Relaxed structures from a DFT study of these cases:
- Ga on Mo's site in MoSi2 (I4/mmm)
- Ga on Si's site in MoSi2 (I4/mmm)

They can include metastable forms and reference structures, such as a clean host or a free molecule. Learned potentials proposed many of the starting structures, and made any amorphous part.

A periodic cell (GaMo74Si150), relaxed in r2SCAN:
225
Lattice="-16.0086 0 0 0 16.0086 0 -8.0043 8.0043 -11.7282" pbc="T T T"
Si -19.197 9.617 -10.434
Si -16.009 9.609 -10.441
Si -12.821 9.617 -10.434
Si -22.336 9.681 -10.432
Si -9.681 9.681 -10.432
Si -22.4 12.821 -10.434
Si -19.195 12.822 -10.439
Si -16.009 12.812 -10.44
Si -12.822 12.822 -10.439
Si -9.617 12.821 -10.434
Si -22.408 16.009 -10.441
Si -19.205 16.009 -10.44
Si -16.009 16.009 -10.438
Si -12.812 16.009 -10.44
Si -9.609 16.009 -10.441
Si -22.4 19.197 -10.434
Si -19.195 19.195 -10.439
Si -16.009 19.205 -10.44
Si -12.822 19.195 -10.439
Si -9.617 19.197 -10.434
Si -22.336 22.336 -10.432
Si -9.681 22.336 -10.432
Si -19.197 22.4 -10.434
Si -16.009 22.408 -10.441
Si -12.821 22.4 -10.434
Si -20.8 8.004 -9.115
Si -17.607 8.004 -9.104
Si -14.41 8.004 -9.104
Si -11.217 8.004 -9.115
Si -8.004 8.004 -9.054
Si -20.792 11.225 -9.098
Si -17.604 11.21 -9.105
Si -14.413 11.21 -9.105
Si -11.225 11.225 -9.098
Si -8.004 11.217 -9.115
Si -20.807 14.413 -9.105
Si -17.606 14.411 -9.103
Si -14.411 14.411 -9.103
Si -11.21 14.413 -9.105
Si -8.004 14.41 -9.104
Si -20.807 17.604 -9.105
Si -17.606 17.606 -9.103
Si -14.411 17.606 -9.103
Si -11.21 17.604 -9.105
Si -8.004 17.607 -9.104
Si -20.792 20.792 -9.098
Si -17.604 20.807 -9.105
Si -14.413 20.807 -9.105
Si -11.225 20.792 -9.098
Si -8.004 20.8 -9.115
Mo -19.21 6.402 -7.819
Mo -16.009 6.403 -7.819
Mo -12.807 6.402 -7.819
Mo -9.604 6.405 -7.839
Mo -6.405 6.405 -7.839
Mo -19.21 9.607 -7.819
Mo -16.009 9.606 -7.819
Mo -12.807 9.607 -7.819
Mo -9.604 9.604 -7.839
Mo -6.405 9.604 -7.839
Mo -19.208 12.809 -7.817
Mo -16.009 12.81 -7.813
Mo -12.809 12.809 -7.817
Mo -9.607 12.807 -7.819
Mo -6.402 12.807 -7.819
Mo -19.207 16.009 -7.813
Mo -16.009 16.009 -7.806
Mo -12.81 16.009 -7.813
Mo -9.606 16.009 -7.819
Mo -6.403 16.009 -7.819
Mo -19.208 19.208 -7.817
Mo -16.009 19.207 -7.813
Mo -12.809 19.208 -7.817
Mo -9.607 19.21 -7.819
Mo -6.402 19.21 -7.819
Si -17.609 4.803 -6.53
Si -14.408 4.803 -6.53
Si -11.206 4.803 -6.53
Si -8.004 4.797 -6.533
Si -4.803 4.803 -6.53
Si -17.608 8.004 -6.531
Si -14.409 8.004 -6.531
Si -11.212 8.004 -6.533
Si -8.004 8.004 -6.526
Si -4.797 8.004 -6.533
Si -17.609 11.206 -6.53
Si -14.408 11.206 -6.53
Si -11.206 11.206 -6.53
Si -8.004 11.212 -6.533
Si -4.803 11.206 -6.53
Si -17.61 14.407 -6.526
Si -14.407 14.407 -6.526
Si -11.206 14.408 -6.53
Si -8.004 14.409 -6.531
Si -4.803 14.408 -6.53
Si -17.61 17.61 -6.526
Si -14.407 17.61 -6.526
Si -11.206 17.609 -6.53
Si -8.004 17.608 -6.531
Si -4.803 17.609 -6.53
Si -19.21 6.403 -5.198
Si -16.009 6.405 -5.198
Si -12.807 6.403 -5.198
Si -9.606 6.403 -5.202
Si -6.403 6.403 -5.202
Si -19.21 9.605 -5.198
Si -16.009 9.604 -5.198
Si -12.807 9.605 -5.198
Si -9.606 9.606 -5.202
Si -6.403 9.606 -5.202
Si -19.21 12.807 -5.199
Si -16.009 12.801 -5.195
Si -12.807 12.807 -5.199
Si -9.605 12.807 -5.198
Si -6.403 12.807 -5.198
Si -19.216 16.009 -5.195
Si -16.009 16.009 -5.202
Si -12.801 16.009 -5.195
Si -9.604 16.009 -5.198
Si -6.405 16.009 -5.198
Si -19.21 19.21 -5.199
Si -16.009 19.216 -5.195
Si -12.807 19.21 -5.199
Si -9.605 19.21 -5.198
Si -6.403 19.21 -5.198
Mo -17.611 4.803 -3.909
Mo -14.406 4.803 -3.909
Mo -11.204 4.805 -3.911
Mo -8.004 4.805 -3.915
Mo -4.805 4.805 -3.911
Mo -17.61 8.004 -3.909
Mo -14.407 8.004 -3.909
Mo -11.203 8.004 -3.915
Mo -8.004 8.004 -3.922
Mo -4.805 8.004 -3.915
Mo -17.611 11.206 -3.909
Mo -14.406 11.206 -3.909
Mo -11.204 11.204 -3.911
Mo -8.004 11.203 -3.915
Mo -4.805 11.204 -3.911
Mo -17.608 14.409 -3.889
Mo -14.409 14.409 -3.889
Mo -11.206 14.406 -3.909
Mo -8.004 14.407 -3.909
Mo -4.803 14.406 -3.909
Mo -17.608 17.608 -3.889
Mo -14.409 17.608 -3.889
Mo -11.206 17.611 -3.909
Mo -8.004 17.61 -3.909
Mo -4.803 17.611 -3.909
Si -16.009 16.009 -2.674
Si -16.009 3.213 -2.613
Si -12.788 3.221 -2.63
Si -9.6 3.206 -2.624
Si -6.409 3.206 -2.624
Si -3.221 3.221 -2.63
Si -16.009 6.406 -2.624
Si -12.802 6.409 -2.624
Si -9.602 6.406 -2.625
Si -6.406 6.406 -2.625
Si -3.206 6.409 -2.624
Si -16.009 9.603 -2.624
Si -12.802 9.6 -2.624
Si -9.602 9.602 -2.625
Si -6.406 9.602 -2.625
Si -3.206 9.6 -2.624
Si -16.009 12.795 -2.613
Si -12.788 12.788 -2.63
Si -9.6 12.802 -2.624
Si -6.409 12.802 -2.624
Si -3.221 12.788 -2.63
Si -12.795 16.009 -2.613
Si -9.603 16.009 -2.624
Si -6.406 16.009 -2.624
Si -3.213 16.009 -2.613
Si -11.192 1.613 -1.294
Si -8.004 1.604 -1.288
Si -4.816 1.613 -1.294
Si -14.332 1.677 -1.297
Si -1.677 1.677 -1.297
Si -14.396 4.816 -1.294
Si -11.191 4.817 -1.289
Si -8.004 4.808 -1.288
Si -4.817 4.817 -1.289
Si -1.613 4.816 -1.294
Si -14.404 8.004 -1.288
Si -11.201 8.004 -1.288
Si -8.004 8.004 -1.29
Si -4.808 8.004 -1.288
Si -1.604 8.004 -1.288
Si -14.396 11.192 -1.294
Si -11.191 11.191 -1.289
Si -8.004 11.201 -1.288
Si -4.817 11.191 -1.289
Si -1.613 11.192 -1.294
Si -14.332 14.332 -1.297
Si -1.677 14.332 -1.297
Si -11.192 14.396 -1.294
Si -8.004 14.404 -1.288
Si -4.816 14.396 -1.294
Mo -12.814 0 0
Mo -9.622 0 0
Mo -6.387 0 0
Mo -3.194 0 0
Ga 0 0 0
Mo -12.79 3.218 0
Mo -9.602 3.205 0
Mo -6.406 3.205 0
Mo -3.218 3.218 0
Mo 0 3.194 0
Mo -12.804 6.406 0
Mo -9.602 6.407 0
Mo -6.407 6.407 0
Mo -3.205 6.406 0
Mo 0 6.387 0
Mo -12.804 9.602 0
Mo -9.602 9.602 0
Mo -6.407 9.602 0
Mo -3.205 9.602 0
Mo 0 9.622 0
Mo -12.79 12.79 0
Mo -9.602 12.804 0
Mo -6.406 12.804 0
Mo -3.218 12.79 0
Mo 0 12.814 0

A periodic cell (GaMo75Si149), relaxed in r2SCAN:
225
Lattice="-16.0086 0 0 0 16.0086 0 -8.0043 8.0043 -11.7282" pbc="T T T"
Mo -23.986 8.031 -11.704
Mo -11.233 8.031 -11.704
Mo -23.986 20.784 -11.704
Mo -11.233 20.784 -11.704
Si -9.605 22.412 -10.456
Si -22.414 9.603 -10.437
Si -19.211 9.604 -10.44
Si -16.008 9.604 -10.44
Si -12.805 9.603 -10.437
Si -9.605 9.605 -10.437
Si -22.413 12.806 -10.44
Si -19.21 12.807 -10.44
Si -16.009 12.807 -10.44
Si -12.806 12.806 -10.44
Si -9.605 12.806 -10.44
Si -22.413 16.009 -10.44
Si -19.21 16.009 -10.44
Si -16.009 16.009 -10.44
Si -12.806 16.009 -10.44
Si -9.605 16.009 -10.44
Si -22.414 19.213 -10.437
Si -19.211 19.211 -10.44
Si -16.008 19.211 -10.44
Si -12.805 19.213 -10.437
Si -9.605 19.211 -10.437
Si -22.413 22.412 -10.437
Si -19.211 22.412 -10.44
Si -16.008 22.412 -10.44
Si -12.806 22.412 -10.437
Si -20.812 8.004 -9.107
Si -17.609 8.004 -9.107
Si -14.407 8.004 -9.107
Si -11.206 8.004 -9.107
Si -8.005 8.004 -9.107
Si -20.812 11.206 -9.108
Si -17.609 11.205 -9.108
Si -14.407 11.206 -9.108
Si -11.206 11.205 -9.107
Si -8.004 11.205 -9.107
Si -20.812 14.408 -9.108
Si -17.609 14.408 -9.107
Si -14.407 14.408 -9.108
Si -11.206 14.408 -9.107
Si -8.004 14.408 -9.107
Si -20.812 17.61 -9.108
Si -17.609 17.61 -9.108
Si -14.407 17.61 -9.108
Si -11.206 17.61 -9.107
Si -8.004 17.61 -9.107
Si -20.812 20.811 -9.107
Si -17.609 20.811 -9.107
Si -14.407 20.811 -9.107
Si -11.206 20.811 -9.107
Si -8.005 20.811 -9.107
Mo -19.21 6.403 -7.818
Mo -16.009 6.403 -7.818
Mo -12.809 6.403 -7.814
Mo -9.605 6.403 -7.819
Mo -6.401 6.403 -7.814
Mo -19.21 9.605 -7.819
Mo -16.009 9.605 -7.819
Mo -12.809 9.607 -7.816
Mo -9.605 9.607 -7.814
Mo -6.401 9.607 -7.816
Mo -19.212 12.805 -7.822
Mo -16.007 12.805 -7.822
Mo -12.807 12.807 -7.819
Mo -9.605 12.808 -7.818
Mo -6.404 12.807 -7.819
Mo -19.212 16.01 -7.822
Mo -16.007 16.01 -7.822
Mo -12.807 16.008 -7.819
Mo -9.605 16.008 -7.818
Mo -6.404 16.008 -7.819
Mo -19.21 19.211 -7.819
Mo -16.009 19.211 -7.819
Mo -12.809 19.208 -7.816
Mo -9.605 19.208 -7.814
Mo -6.401 19.208 -7.816
Si -17.609 4.802 -6.53
Si -14.408 4.803 -6.53
Si -11.206 4.802 -6.531
Si -8.004 4.802 -6.531
Si -4.803 4.803 -6.53
Si -17.609 8.004 -6.53
Si -14.408 8.004 -6.53
Si -11.206 8.005 -6.531
Si -8.004 8.005 -6.531
Si -4.803 8.004 -6.53
Si -17.609 11.206 -6.531
Si -14.408 11.206 -6.531
Si -11.206 11.206 -6.53
Si -8.004 11.206 -6.53
Si -4.803 11.206 -6.531
Si -17.609 14.408 -6.535
Si -14.407 14.408 -6.531
Si -11.206 14.408 -6.53
Si -8.004 14.408 -6.53
Si -4.803 14.408 -6.531
Si -17.609 17.61 -6.531
Si -14.408 17.609 -6.531
Si -11.206 17.609 -6.53
Si -8.004 17.609 -6.53
Si -4.803 17.609 -6.531
Si -19.21 6.403 -5.197
Si -16.009 6.403 -5.197
Si -12.807 6.403 -5.197
Si -9.605 6.403 -5.198
Si -6.403 6.403 -5.197
Si -19.21 9.605 -5.198
Si -16.009 9.605 -5.198
Si -12.806 9.605 -5.197
Si -9.605 9.606 -5.197
Si -6.404 9.605 -5.197
Si -19.21 12.807 -5.202
Si -16.009 12.807 -5.202
Si -12.806 12.807 -5.198
Si -9.605 12.807 -5.197
Si -6.404 12.807 -5.198
Si -19.21 16.008 -5.202
Si -16.009 16.008 -5.202
Si -12.806 16.009 -5.198
Si -9.605 16.008 -5.197
Si -6.404 16.009 -5.198
Si -19.21 19.211 -5.198
Si -16.009 19.211 -5.198
Si -12.806 19.211 -5.197
Si -9.605 19.21 -5.197
Si -6.404 19.211 -5.197
Mo -17.609 14.408 -3.954
Mo -17.609 4.804 -3.91
Mo -14.408 4.803 -3.909
Mo -11.206 4.803 -3.909
Mo -8.005 4.803 -3.909
Mo -4.803 4.803 -3.909
Mo -17.609 8.003 -3.91
Mo -14.408 8.004 -3.909
Mo -11.206 8.004 -3.909
Mo -8.005 8.004 -3.909
Mo -4.803 8.004 -3.909
Mo -17.609 11.201 -3.913
Mo -14.406 11.204 -3.911
Mo -11.206 11.206 -3.909
Mo -8.005 11.206 -3.909
Mo -4.804 11.204 -3.911
Mo -14.403 14.408 -3.913
Mo -11.205 14.408 -3.91
Mo -8.006 14.408 -3.91
Mo -4.807 14.408 -3.913
Mo -17.609 17.614 -3.913
Mo -14.406 17.611 -3.911
Mo -11.206 17.61 -3.909
Mo -8.005 17.61 -3.909
Mo -4.804 17.611 -3.911
Si -16.011 3.2 -2.619
Si -12.807 3.202 -2.621
Si -9.605 3.201 -2.621
Si -6.403 3.202 -2.621
Si -3.199 3.2 -2.619
Si -16.009 6.403 -2.621
Si -12.807 6.403 -2.621
Si -9.605 6.403 -2.621
Si -6.403 6.403 -2.621
Si -3.201 6.403 -2.621
Si -16.011 9.607 -2.619
Si -12.807 9.605 -2.621
Si -9.605 9.606 -2.621
Si -6.403 9.605 -2.621
Si -3.199 9.607 -2.619
Si -16.006 12.804 -2.627
Si -12.809 12.81 -2.619
Si -9.605 12.808 -2.621
Si -6.402 12.81 -2.619
Si -3.205 12.804 -2.627
Si -16.006 16.012 -2.627
Si -12.809 16.006 -2.619
Si -9.605 16.008 -2.621
Si -6.402 16.006 -2.619
Si -3.205 16.012 -2.627
Si -14.406 1.603 -1.287
Si -11.207 1.6 -1.288
Si -8.004 1.6 -1.288
Si -4.804 1.603 -1.287
Si -1.601 1.584 -1.283
Si -14.409 4.802 -1.288
Si -11.206 4.802 -1.288
Si -8.004 4.802 -1.288
Si -4.801 4.802 -1.288
Si -1.601 4.801 -1.288
Si -14.409 8.005 -1.288
Si -11.206 8.005 -1.288
Si -8.004 8.005 -1.288
Si -4.801 8.005 -1.288
Si -1.601 8.006 -1.288
Si -14.406 11.204 -1.287
Si -11.207 11.207 -1.288
Si -8.004 11.207 -1.288
Si -4.804 11.204 -1.287
Si -1.601 11.223 -1.283
Si -14.424 14.408 -1.283
Si -11.208 14.408 -1.288
Si -8.003 14.408 -1.288
Si -4.786 14.408 -1.283
Ga -1.601 14.408 -1.313
Mo -12.802 0 0
Mo -9.605 0 0
Mo -6.409 0 0
Mo -12.806 3.203 0
Mo -9.605 3.202 0
Mo -6.405 3.203 0
Mo -3.201 3.207 0
Mo 0 3.207 0
Mo -12.807 6.403 0
Mo -9.605 6.403 -0.001
Mo -6.403 6.403 0
Mo -3.202 6.403 0
Mo 0 6.403 0
Mo -12.806 9.604 0
Mo -9.605 9.605 0
Mo -6.405 9.604 0
Mo -3.201 9.6 0
Mo 0 9.6 0
Mo -12.802 12.807 0
Mo -9.605 12.807 0
Mo -6.409 12.807 0
